Relaxed structures from a DFT study of Cl substituting for Ru at the Σ5 (210)[001] symmetric tilt grain boundary in CsCl-type RuAl

They can include metastable forms and reference structures, such as a clean host or a free molecule. Learned potentials proposed many of the starting structures, and made any amorphous part.

A slab (Al102ClRu101, net moment 1.7 μB), relaxed in r2SCAN with the first 36 atoms held:
204
Lattice="8.9491 0 0 0 13.3405 0 0 0 34.93" pbc="T T F"
Al 1.495 3.651 14.6
Al 4.478 3.651 14.6
Al 7.461 3.651 14.6
Ru 0.003 8.196 14.879
Ru 2.986 8.196 14.879
Ru 5.969 8.196 14.879
Ru 0.003 1.522 14.97
Ru 2.986 1.522 14.97
Ru 5.969 1.522 14.97
Al 1.495 12.817 15.51
Al 4.478 12.817 15.51
Al 7.461 12.817 15.51
Ru 1.495 6.225 15.707
Ru 4.478 6.225 15.707
Ru 7.461 6.225 15.707
Ru 0.003 10.901 16.637
Ru 2.986 10.901 16.637
Ru 5.969 10.901 16.637
Al 1.495 8.833 16.731
Al 4.478 8.833 16.731
Al 7.461 8.833 16.731
Al 1.495 2.046 16.805
Al 4.478 2.046 16.805
Al 7.461 2.046 16.805
Ru 0.003 4.036 16.999
Ru 2.986 4.036 16.999
Ru 5.969 4.036 16.999
Al 1.495 5.83 18.106
Al 4.478 5.83 18.106
Al 7.461 5.83 18.106
Al 1.495 12.474 18.094
Al 4.478 12.474 18.094
Al 7.461 12.474 18.094
Ru 0.003 7.904 18.471
Ru 2.986 7.904 18.471
Ru 5.969 7.904 18.471
Cl 7.333 10.848 5.445
Al 4.473 0.795 6.542
Al 1.485 7.346 6.5
Al 4.484 7.341 6.505
Al 7.46 7.342 6.516
Al 1.44 0.53 6.591
Al 7.411 0.786 6.576
Ru 5.962 12.224 6.931
Ru 5.965 5.447 7.029
Ru 0.001 5.452 7.03
Ru 2.98 5.457 7.016
Ru 3.08 12.171 7.048
Al 1.496 3.53 7.732
Al 4.456 3.53 7.75
Al 7.454 3.538 7.75
Al 7.434 10.142 7.656
Al 4.501 10.159 7.742
Al 1.538 10.25 7.706
Ru 8.945 1.549 8.283
Ru 2.955 1.56 8.334
Ru 0.015 8.248 8.265
Ru 2.984 8.217 8.281
Ru 5.964 8.18 8.303
Ru 5.948 1.584 8.365
Al 1.492 6.176 9.006
Al 4.464 6.162 9.009
Al 7.471 6.171 9.013
Al 1.519 12.841 9.045
Al 4.486 12.877 9.045
Al 7.437 12.867 9.002
Ru 5.996 10.873 9.63
Ru 8.938 10.866 9.614
Ru 0.004 4.182 9.713
Ru 2.976 4.183 9.713
Ru 5.966 4.188 9.715
Ru 2.989 10.866 9.677
Al 1.497 8.88 10.322
Al 4.483 8.888 10.332
Al 7.457 8.868 10.323
Al 1.493 2.227 10.429
Al 4.468 2.234 10.43
Al 7.452 2.232 10.432
Ru 2.991 0.223 11.014
Ru 5.969 0.22 11.011
Ru 8.946 0.22 10.966
Ru 0.004 6.859 10.982
Ru 2.987 6.865 10.978
Ru 5.966 6.857 10.987
Al 4.489 11.536 11.629
Al 7.46 11.549 11.629
Al 1.489 11.55 11.629
Al 1.496 4.877 11.656
Al 4.473 4.875 11.657
Al 7.46 4.876 11.655
Ru 0.004 9.56 12.34
Ru 2.983 9.562 12.341
Ru 5.975 9.561 12.337
Ru 0.003 2.964 12.471
Ru 2.984 2.959 12.474
Ru 5.968 2.962 12.476
Al 1.495 7.557 12.892
Al 4.477 7.56 12.895
Al 7.461 7.557 12.893
Al 1.484 0.887 12.951
Al 4.48 0.891 12.965
Al 7.469 0.889 12.953
Ru 0.003 12.205 13.641
Ru 2.986 12.207 13.64
Ru 5.97 12.207 13.643
Ru 0.003 5.594 13.73
Ru 2.986 5.594 13.732
Ru 5.969 5.592 13.734
Al 1.494 10.284 14.363
Al 4.479 10.282 14.359
Al 7.461 10.283 14.362
Ru 0.003 1.187 18.533
Ru 2.986 1.187 18.533
Ru 5.969 1.187 18.533
Al 1.495 3.24 19.198
Al 4.478 3.24 19.198
Al 7.461 3.24 19.197
Al 1.495 9.862 19.256
Al 4.478 9.863 19.253
Al 7.46 9.863 19.254
Ru 0.004 5.19 19.944
Ru 2.987 5.19 19.944
Ru 5.97 5.19 19.943
Ru 0.004 11.813 19.919
Ru 2.987 11.814 19.919
Ru 5.97 11.814 19.918
Al 1.494 0.504 20.577
Al 4.478 0.504 20.578
Al 7.461 0.503 20.577
Al 1.495 7.21 20.563
Al 4.478 7.21 20.562
Al 7.461 7.21 20.562
Ru 0.003 2.505 21.189
Ru 2.986 2.505 21.189
Ru 5.97 2.505 21.188
Ru 0.002 9.168 21.229
Ru 2.989 9.168 21.229
Ru 5.969 9.168 21.23
Al 1.495 4.488 21.914
Al 4.479 4.487 21.914
Al 7.46 4.487 21.914
Al 1.495 11.144 21.946
Al 4.479 11.144 21.946
Al 7.46 11.144 21.946
Ru 0.002 6.516 22.576
Ru 2.988 6.516 22.575
Ru 5.969 6.515 22.573
Ru 0.004 13.147 22.566
Ru 2.986 13.147 22.566
Ru 5.97 13.147 22.566
Al 1.495 1.827 23.182
Al 4.48 1.826 23.181
Al 7.459 1.826 23.182
Al 1.496 8.498 23.219
Al 4.482 8.494 23.233
Al 7.456 8.495 23.231
Ru 0.001 3.82 23.885
Ru 2.989 3.82 23.885
Ru 5.969 3.822 23.887
Ru 0.004 10.451 23.941
Ru 2.987 10.452 23.942
Ru 5.97 10.453 23.944
Al 1.496 5.826 24.502
Al 4.482 5.831 24.51
Al 7.456 5.83 24.509
Al 1.495 12.465 24.57
Al 4.479 12.463 24.568
Al 7.461 12.463 24.569
Ru 0.001 1.12 25.17
Ru 2.991 1.12 25.17
Ru 5.969 1.118 25.172
Ru 0.014 7.797 25.361
Ru 2.977 7.796 25.364
Ru 5.971 7.791 25.382
Al 1.498 3.06 25.828
Al 4.487 3.072 25.835
Al 7.45 3.07 25.834
Al 1.496 9.877 25.921
Al 4.477 9.86 25.924
Al 7.463 9.863 25.924
Ru 0.008 5.1 26.47
Ru 2.982 5.106 26.474
Ru 5.971 5.135 26.498
Ru 0.001 11.91 26.662
Ru 2.992 11.91 26.662
Ru 5.97 11.903 26.663
Al 1.497 0.567 27.178
Al 4.482 0.569 27.184
Al 7.458 0.569 27.184
Ru 1.484 7.078 27.326
Ru 4.425 7.084 27.337
Ru 7.526 7.083 27.333
Ru 0.005 2.544 27.847
Ru 2.987 2.544 27.849
Ru 5.97 2.546 27.859
Ru 0.02 9.136 27.89
Ru 2.97 9.129 27.888
Ru 5.974 9.09 27.878
Al 1.495 4.473 28.375
Al 4.473 4.477 28.382
Al 7.468 4.476 28.381
Al 4.485 11.034 28.425
Al 7.455 11.039 28.426
Al 1.497 11.071 28.432

A slab (Al102ClRu101, net moment 0.9 μB), relaxed in r2SCAN with the first 36 atoms held:
204
Lattice="8.9491 0 0 0 13.3405 0 0 0 34.93" pbc="T T F"
Al 1.495 3.651 14.6
Al 4.478 3.651 14.6
Al 7.461 3.651 14.6
Ru 0.003 8.196 14.879
Ru 2.986 8.196 14.879
Ru 5.969 8.196 14.879
Ru 0.003 1.522 14.97
Ru 2.986 1.522 14.97
Ru 5.969 1.522 14.97
Al 1.495 12.817 15.51
Al 4.478 12.817 15.51
Al 7.461 12.817 15.51
Ru 1.495 6.225 15.707
Ru 4.478 6.225 15.707
Ru 7.461 6.225 15.707
Ru 0.003 10.901 16.637
Ru 2.986 10.901 16.637
Ru 5.969 10.901 16.637
Al 1.495 8.833 16.731
Al 4.478 8.833 16.731
Al 7.461 8.833 16.731
Al 1.495 2.046 16.805
Al 4.478 2.046 16.805
Al 7.461 2.046 16.805
Ru 0.003 4.036 16.999
Ru 2.986 4.036 16.999
Ru 5.969 4.036 16.999
Al 1.495 5.83 18.106
Al 4.478 5.83 18.106
Al 7.461 5.83 18.106
Al 1.495 12.474 18.094
Al 4.478 12.474 18.094
Al 7.461 12.474 18.094
Ru 0.003 7.904 18.471
Ru 2.986 7.904 18.471
Ru 5.969 7.904 18.471
Al 1.494 0.699 6.54
Al 4.478 0.699 6.54
Al 7.461 0.699 6.54
Al 1.495 7.336 6.501
Al 4.478 7.336 6.501
Al 7.461 7.336 6.501
Ru 0.003 5.449 7.019
Ru 2.986 5.449 7.019
Ru 5.969 5.449 7.019
Ru 0.003 12.149 7.021
Ru 2.986 12.149 7.021
Ru 5.969 12.149 7.021
Al 1.495 3.527 7.738
Al 4.478 3.527 7.738
Al 7.461 3.527 7.738
Al 1.495 10.203 7.706
Al 4.478 10.203 7.706
Al 7.461 10.203 7.706
Ru 0.003 1.567 8.327
Ru 2.986 1.567 8.327
Ru 5.969 1.567 8.327
Ru 0.003 8.224 8.272
Ru 2.986 8.224 8.272
Ru 5.969 8.224 8.272
Al 1.495 6.177 9.001
Al 4.478 6.177 9.001
Al 7.461 6.177 9.001
Al 1.495 12.86 9.025
Al 4.478 12.86 9.025
Al 7.461 12.86 9.025
Ru 0.003 4.186 9.704
Ru 2.986 4.186 9.704
Ru 5.969 4.186 9.704
Ru 0.003 10.868 9.674
Ru 2.986 10.868 9.674
Ru 5.969 10.868 9.674
Al 1.495 8.877 10.322
Al 4.478 8.877 10.322
Al 7.461 8.877 10.322
Al 1.495 2.233 10.421
Al 4.478 2.233 10.421
Al 7.461 2.233 10.421
Ru 0.004 0.225 11
Ru 2.987 0.225 11
Ru 5.97 0.225 11
Ru 0.004 6.862 10.974
Ru 2.986 6.862 10.974
Ru 5.97 6.862 10.974
Al 4.478 4.878 11.65
Al 1.495 11.549 11.64
Al 4.478 11.549 11.64
Al 7.461 11.549 11.64
Al 1.495 4.878 11.65
Al 7.461 4.878 11.65
Ru 0.004 9.561 12.336
Ru 2.986 9.561 12.335
Ru 5.97 9.561 12.335
Ru 0.004 2.963 12.469
Ru 2.987 2.963 12.469
Ru 5.97 2.963 12.469
Al 1.495 7.555 12.891
Al 4.478 7.555 12.891
Al 7.461 7.555 12.891
Al 1.495 0.892 12.957
Al 4.478 0.892 12.957
Al 7.461 0.892 12.957
Ru 0.003 12.207 13.645
Ru 2.986 12.207 13.645
Ru 5.969 12.207 13.645
Ru 0.004 5.592 13.73
Ru 2.986 5.592 13.73
Ru 5.97 5.592 13.73
Al 1.495 10.282 14.361
Al 4.478 10.282 14.36
Al 7.46 10.282 14.361
Ru 0.003 1.188 18.533
Ru 2.986 1.188 18.534
Ru 5.969 1.188 18.534
Al 1.496 3.238 19.199
Al 4.477 3.238 19.2
Al 7.46 3.238 19.199
Al 1.496 9.867 19.248
Al 4.478 9.868 19.248
Al 7.459 9.868 19.247
Ru 0.003 5.186 19.943
Ru 2.986 5.188 19.945
Ru 5.969 5.188 19.945
Ru 0.004 11.816 19.918
Ru 2.986 11.816 19.919
Ru 5.97 11.817 19.919
Al 1.494 0.506 20.578
Al 4.477 0.507 20.577
Al 7.462 0.506 20.578
Al 1.494 7.211 20.558
Al 4.478 7.208 20.56
Al 7.46 7.211 20.558
Ru 0.003 2.504 21.191
Ru 2.986 2.507 21.195
Ru 5.969 2.507 21.194
Ru 0.003 9.175 21.218
Ru 2.987 9.169 21.221
Ru 5.968 9.17 21.222
Al 1.497 4.486 21.92
Al 4.478 4.489 21.921
Al 7.458 4.485 21.92
Al 1.491 11.142 21.948
Al 4.478 11.143 21.942
Al 7.465 11.142 21.948
Ru 0.002 6.517 22.561
Ru 2.987 6.521 22.57
Ru 5.967 6.522 22.57
Ru 0.003 13.145 22.566
Ru 2.986 13.147 22.564
Ru 5.969 13.147 22.563
Al 1.492 1.819 23.189
Al 4.478 1.823 23.188
Al 7.462 1.819 23.189
Al 1.497 8.503 23.209
Al 4.477 8.498 23.231
Al 7.458 8.503 23.21
Ru 0.003 3.806 23.89
Ru 2.989 3.818 23.899
Ru 5.966 3.818 23.9
Ru 2.984 10.456 23.933
Ru 5.971 10.456 23.933
Ru 0.003 10.451 23.967
Al 1.498 5.807 24.482
Al 4.477 5.82 24.51
Al 7.457 5.807 24.483
Al 1.498 12.469 24.567
Al 4.478 12.474 24.565
Al 7.457 12.469 24.567
Ru 0.003 1.121 25.188
Ru 2.989 1.134 25.18
Ru 5.967 1.134 25.18
Ru 0.003 7.743 25.314
Ru 2.965 7.777 25.359
Ru 5.989 7.777 25.36
Al 1.5 3.088 25.846
Al 7.456 3.088 25.847
Al 4.478 3.115 25.853
Al 1.491 9.807 25.913
Al 4.478 9.848 25.892
Al 7.463 9.806 25.912
Ru 0.003 5.157 26.48
Ru 2.933 5.219 26.521
Ru 6.022 5.219 26.522
Ru 2.983 11.879 26.634
Ru 5.975 11.878 26.634
Ru 0.003 11.854 26.691
Al 1.506 0.547 27.187
Al 4.479 0.536 27.175
Al 7.45 0.548 27.188
Ru 4.477 7.098 27.313
Ru 1.351 7.208 27.38
Ru 7.605 7.21 27.379
Ru 0.004 2.514 27.845
Ru 3.001 2.53 27.848
Ru 5.955 2.53 27.848
Ru 3.031 9.112 27.864
Ru 5.923 9.112 27.865
Al 1.484 4.422 28.363
Al 7.472 4.42 28.363
Al 4.478 4.47 28.35
Al 1.495 10.941 28.377
Al 7.463 10.935 28.377
Al 4.478 11.061 28.417
Cl 0.002 7.423 29.393

A slab (Al102ClRu101, net moment 4.3 μB), relaxed in r2SCAN with the first 36 atoms held:
204
Lattice="8.9491 0 0 0 13.3405 0 0 0 34.93" pbc="T T F"
Al 1.495 3.651 14.6
Al 4.478 3.651 14.6
Al 7.461 3.651 14.6
Ru 0.003 8.196 14.879
Ru 2.986 8.196 14.879
Ru 5.969 8.196 14.879
Ru 0.003 1.522 14.97
Ru 2.986 1.522 14.97
Ru 5.969 1.522 14.97
Al 1.495 12.817 15.51
Al 4.478 12.817 15.51
Al 7.461 12.817 15.51
Ru 1.495 6.225 15.707
Ru 4.478 6.225 15.707
Ru 7.461 6.225 15.707
Ru 0.003 10.901 16.637
Ru 2.986 10.901 16.637
Ru 5.969 10.901 16.637
Al 1.495 8.833 16.731
Al 4.478 8.833 16.731
Al 7.461 8.833 16.731
Al 1.495 2.046 16.805
Al 4.478 2.046 16.805
Al 7.461 2.046 16.805
Ru 0.003 4.036 16.999
Ru 2.986 4.036 16.999
Ru 5.969 4.036 16.999
Al 1.495 5.83 18.106
Al 4.478 5.83 18.106
Al 7.461 5.83 18.106
Al 1.495 12.474 18.094
Al 4.478 12.474 18.094
Al 7.461 12.474 18.094
Ru 0.003 7.904 18.471
Ru 2.986 7.904 18.471
Ru 5.969 7.904 18.471
Al 1.495 0.699 6.54
Al 4.478 0.699 6.54
Al 7.461 0.699 6.54
Al 1.495 7.336 6.501
Al 4.478 7.336 6.501
Al 7.461 7.336 6.501
Ru 0.003 5.449 7.019
Ru 2.986 5.449 7.019
Ru 5.969 5.449 7.019
Ru 0.003 12.149 7.021
Ru 2.986 12.149 7.021
Ru 5.969 12.149 7.021
Al 1.495 3.527 7.737
Al 4.478 3.527 7.737
Al 7.461 3.527 7.737
Al 1.495 10.203 7.706
Al 4.478 10.203 7.706
Al 7.461 10.203 7.706
Ru 0.003 1.567 8.327
Ru 2.986 1.567 8.327
Ru 5.969 1.567 8.327
Ru 0.003 8.224 8.272
Ru 2.986 8.224 8.272
Ru 5.969 8.224 8.272
Al 1.495 6.177 9.001
Al 4.478 6.177 9.001
Al 7.461 6.177 9.001
Al 1.495 12.86 9.025
Al 4.478 12.86 9.025
Al 7.461 12.86 9.025
Ru 0.003 4.186 9.703
Ru 2.986 4.186 9.703
Ru 5.969 4.186 9.704
Ru 0.003 10.868 9.675
Ru 2.986 10.868 9.675
Ru 5.969 10.868 9.674
Al 1.495 8.877 10.321
Al 4.478 8.878 10.322
Al 7.461 8.878 10.322
Al 1.495 2.233 10.421
Al 4.478 2.233 10.421
Al 7.461 2.233 10.421
Ru 0.004 0.225 11
Ru 2.986 0.225 11
Ru 5.97 0.225 11
Ru 0.004 6.862 10.974
Ru 2.987 6.862 10.974
Ru 5.97 6.862 10.974
Al 1.495 4.878 11.65
Al 4.478 4.878 11.65
Al 7.461 4.878 11.65
Al 1.495 11.549 11.64
Al 4.478 11.549 11.64
Al 7.461 11.549 11.64
Ru 0.004 9.56 12.335
Ru 2.986 9.56 12.336
Ru 5.97 9.56 12.336
Ru 0.004 2.963 12.468
Ru 2.987 2.963 12.468
Ru 5.97 2.963 12.469
Al 1.495 7.555 12.891
Al 4.478 7.555 12.891
Al 7.461 7.555 12.891
Al 1.495 0.892 12.957
Al 4.478 0.892 12.957
Al 7.461 0.892 12.957
Ru 0.003 12.207 13.645
Ru 2.986 12.207 13.645
Ru 5.969 12.207 13.645
Ru 0.004 5.592 13.729
Ru 2.986 5.592 13.729
Ru 5.97 5.592 13.73
Al 1.495 10.282 14.361
Al 4.478 10.282 14.361
Al 7.461 10.282 14.361
Ru 0.004 1.189 18.536
Ru 2.986 1.189 18.536
Ru 5.969 1.19 18.537
Al 1.495 3.237 19.202
Al 4.478 3.239 19.202
Al 7.461 3.239 19.202
Al 1.495 9.869 19.242
Al 4.485 9.866 19.249
Al 7.454 9.866 19.249
Ru 0.003 5.186 19.945
Ru 2.987 5.186 19.945
Ru 5.97 5.19 19.947
Ru 0.002 11.816 19.915
Ru 2.987 11.815 19.915
Ru 5.97 11.818 19.917
Al 1.495 0.506 20.581
Al 4.476 0.505 20.578
Al 7.463 0.506 20.578
Al 1.495 7.209 20.557
Al 4.479 7.209 20.562
Al 7.46 7.209 20.561
Ru 0.003 2.506 21.198
Ru 2.987 2.506 21.198
Ru 5.969 2.505 21.198
Ru 0 9.172 21.212
Ru 2.99 9.171 21.212
Ru 5.97 9.165 21.233
Al 1.494 4.481 21.922
Al 4.482 4.485 21.923
Al 7.457 4.485 21.923
Al 1.495 11.148 21.932
Al 4.478 11.145 21.939
Al 7.461 11.145 21.939
Ru 0.005 6.508 22.563
Ru 2.985 6.507 22.562
Ru 5.97 6.525 22.585
Ru 5.969 13.147 22.563
Ru 0.003 13.151 22.569
Ru 2.987 13.151 22.57
Al 1.495 1.823 23.195
Al 4.481 1.822 23.196
Al 7.458 1.822 23.196
Al 1.495 8.509 23.185
Al 4.441 8.496 23.229
Al 7.499 8.496 23.23
Ru 0.003 3.812 23.898
Ru 2.987 3.812 23.897
Ru 5.97 3.82 23.91
Ru 5.97 10.443 23.931
Ru 0.009 10.474 23.923
Ru 2.981 10.473 23.922
Al 1.495 5.822 24.504
Al 4.467 5.813 24.509
Al 7.472 5.813 24.509
Al 1.495 12.471 24.57
Al 4.498 12.469 24.569
Al 7.442 12.47 24.569
Ru 2.995 1.118 25.186
Ru 5.97 1.139 25.192
Ru 8.945 1.117 25.186
Ru 0.041 7.79 25.315
Ru 2.951 7.792 25.314
Ru 5.969 7.793 25.311
Al 1.495 3.064 25.859
Al 4.446 3.11 25.863
Al 7.494 3.11 25.863
Al 4.47 9.839 25.894
Al 7.471 9.838 25.895
Al 1.495 9.852 25.911
Ru 5.97 5.142 26.537
Ru 0.043 5.184 26.522
Ru 2.947 5.183 26.521
Ru 3.002 11.863 26.639
Ru 8.939 11.864 26.639
Ru 5.971 11.861 26.674
Al 1.496 0.523 27.174
Al 4.494 0.527 27.187
Al 7.446 0.528 27.187
Ru 4.433 7.111 27.2
Ru 7.507 7.112 27.199
Ru 5.97 2.523 27.845
Ru 2.994 2.472 27.87
Ru 8.947 2.471 27.87
Ru 0.065 9.034 27.92
Ru 2.926 9.034 27.919
Ru 5.97 9.051 27.872
Al 1.496 4.363 28.374
Al 4.439 4.424 28.372
Al 7.502 4.423 28.372
Al 4.442 10.941 28.401
Al 7.498 10.94 28.401
Al 1.496 11.078 28.388
Cl 1.497 7.62 29.261

A slab (Al102ClRu101, net moment 1.5 μB), relaxed in r2SCAN with the first 36 atoms held:
204
Lattice="8.9491 0 0 0 13.3405 0 0 0 34.93" pbc="T T F"
Al 1.495 3.651 14.6
Al 4.478 3.651 14.6
Al 7.461 3.651 14.6
Ru 0.003 8.196 14.879
Ru 2.986 8.196 14.879
Ru 5.969 8.196 14.879
Ru 0.003 1.522 14.97
Ru 2.986 1.522 14.97
Ru 5.969 1.522 14.97
Al 1.495 12.817 15.51
Al 4.478 12.817 15.51
Al 7.461 12.817 15.51
Ru 1.495 6.225 15.707
Ru 4.478 6.225 15.707
Ru 7.461 6.225 15.707
Ru 0.003 10.901 16.637
Ru 2.986 10.901 16.637
Ru 5.969 10.901 16.637
Al 1.495 8.833 16.731
Al 4.478 8.833 16.731
Al 7.461 8.833 16.731
Al 1.495 2.046 16.805
Al 4.478 2.046 16.805
Al 7.461 2.046 16.805
Ru 0.003 4.036 16.999
Ru 2.986 4.036 16.999
Ru 5.969 4.036 16.999
Al 1.495 5.83 18.106
Al 4.478 5.83 18.106
Al 7.461 5.83 18.106
Al 1.495 12.474 18.094
Al 4.478 12.474 18.094
Al 7.461 12.474 18.094
Ru 0.003 7.904 18.471
Ru 2.986 7.904 18.471
Ru 5.969 7.904 18.471
Al 1.494 0.699 6.54
Al 4.478 0.699 6.54
Al 7.461 0.699 6.54
Al 1.495 7.336 6.501
Al 4.478 7.336 6.501
Al 7.461 7.336 6.501
Ru 0.003 5.449 7.019
Ru 2.986 5.449 7.019
Ru 5.969 5.449 7.019
Ru 0.003 12.149 7.021
Ru 2.986 12.149 7.021
Ru 5.969 12.149 7.021
Al 1.495 3.527 7.738
Al 4.478 3.527 7.738
Al 7.461 3.527 7.738
Al 1.495 10.203 7.706
Al 4.478 10.203 7.706
Al 7.461 10.203 7.706
Ru 0.003 1.567 8.327
Ru 2.986 1.567 8.327
Ru 5.969 1.567 8.327
Ru 0.003 8.224 8.272
Ru 2.986 8.224 8.272
Ru 5.969 8.224 8.272
Al 1.495 6.177 9.001
Al 4.478 6.177 9.001
Al 7.461 6.177 9.001
Al 1.494 12.86 9.025
Al 4.478 12.86 9.025
Al 7.461 12.86 9.025
Ru 0.003 4.186 9.704
Ru 2.986 4.186 9.704
Ru 5.969 4.186 9.704
Ru 0.003 10.868 9.674
Ru 2.986 10.868 9.674
Ru 5.969 10.868 9.674
Al 1.495 8.878 10.322
Al 4.478 8.878 10.322
Al 7.461 8.878 10.322
Al 1.495 2.233 10.421
Al 4.478 2.233 10.421
Al 7.461 2.233 10.421
Ru 0.003 0.225 11
Ru 2.986 0.225 11
Ru 5.969 0.225 11
Ru 0.004 6.862 10.974
Ru 2.986 6.862 10.974
Ru 5.97 6.862 10.974
Al 4.478 4.878 11.65
Al 1.495 11.549 11.64
Al 4.478 11.549 11.64
Al 7.461 11.549 11.64
Al 1.495 4.878 11.65
Al 7.461 4.878 11.65
Ru 0.004 9.56 12.336
Ru 2.987 9.561 12.336
Ru 5.969 9.561 12.336
Ru 0.004 2.963 12.469
Ru 2.987 2.963 12.469
Ru 5.97 2.963 12.469
Al 1.495 7.555 12.891
Al 4.478 7.555 12.891
Al 7.461 7.555 12.891
Al 1.495 0.892 12.957
Al 4.478 0.892 12.957
Al 7.461 0.892 12.957
Ru 0.003 12.207 13.645
Ru 2.986 12.207 13.645
Ru 5.969 12.207 13.645
Ru 0.004 5.592 13.73
Ru 2.986 5.592 13.73
Ru 5.97 5.592 13.73
Al 1.495 10.282 14.361
Al 4.478 10.282 14.361
Al 7.461 10.282 14.361
Ru 0.003 1.188 18.533
Ru 2.986 1.188 18.534
Ru 5.969 1.188 18.534
Al 1.496 3.24 19.198
Al 4.478 3.24 19.198
Al 7.46 3.24 19.198
Al 1.495 9.867 19.249
Al 7.46 9.866 19.249
Al 4.477 9.866 19.251
Ru 0.004 5.189 19.943
Ru 2.987 5.19 19.945
Ru 5.97 5.191 19.946
Ru 0.003 11.815 19.918
Ru 2.985 11.815 19.92
Ru 5.97 11.815 19.919
Al 1.492 0.505 20.577
Al 4.477 0.504 20.577
Al 7.46 0.504 20.577
Al 1.496 7.212 20.557
Al 4.479 7.21 20.562
Al 7.461 7.212 20.559
Ru 0.002 2.504 21.188
Ru 2.987 2.507 21.19
Ru 5.968 2.505 21.19
Ru 0.004 9.173 21.223
Ru 2.984 9.171 21.225
Ru 5.97 9.17 21.223
Al 1.497 4.484 21.917
Al 4.479 4.49 21.916
Al 7.46 4.485 21.917
Al 4.48 11.142 21.945
Al 1.483 11.142 21.952
Al 7.465 11.142 21.952
Ru 0.007 6.515 22.56
Ru 2.986 6.521 22.571
Ru 5.973 6.52 22.574
Ru 0 13.146 22.565
Ru 2.982 13.146 22.562
Ru 5.968 13.145 22.563
Al 1.491 1.825 23.182
Al 4.477 1.826 23.182
Al 7.461 1.823 23.185
Al 1.492 8.499 23.226
Al 4.482 8.5 23.221
Al 7.466 8.5 23.215
Ru 0.006 3.814 23.89
Ru 2.989 3.825 23.893
Ru 5.969 3.821 23.894
Ru 5.976 10.448 23.942
Ru 2.98 10.455 23.929
Ru 8.943 10.448 23.979
Al 1.493 5.823 24.495
Al 4.481 5.832 24.505
Al 7.473 5.819 24.489
Al 1.486 12.465 24.562
Al 4.468 12.47 24.557
Al 7.454 12.467 24.567
Ru 0.004 1.121 25.179
Ru 2.981 1.128 25.168
Ru 5.964 1.129 25.172
Ru 3.006 7.798 25.356
Ru 6.002 7.802 25.376
Ru 8.941 7.774 25.355
Al 1.503 3.084 25.839
Al 4.467 3.09 25.837
Al 7.471 3.074 25.838
Al 1.491 9.814 25.913
Al 4.474 9.88 25.887
Al 7.457 9.835 25.974
Ru 6.011 5.149 26.475
Ru 0.008 5.156 26.504
Ru 2.956 5.2 26.51
Ru 2.953 11.891 26.636
Ru 5.942 11.897 26.622
Ru 8.944 11.875 26.704
Al 1.502 0.562 27.189
Al 4.464 0.552 27.171
Al 7.445 0.569 27.18
Ru 4.547 7.071 27.326
Ru 1.481 7.187 27.323
Ru 7.486 7.081 27.356
Ru 0.012 2.529 27.846
Ru 2.995 2.542 27.841
Ru 5.952 2.548 27.841
Ru 3.056 9.093 27.856
Ru 5.936 9.201 27.998
Al 7.467 4.43 28.373
Al 1.498 4.451 28.383
Al 4.475 4.483 28.361
Al 1.47 10.883 28.365
Al 4.436 11.115 28.419
Al 7.417 11.119 28.395
Cl 7.323 7.955 29.503
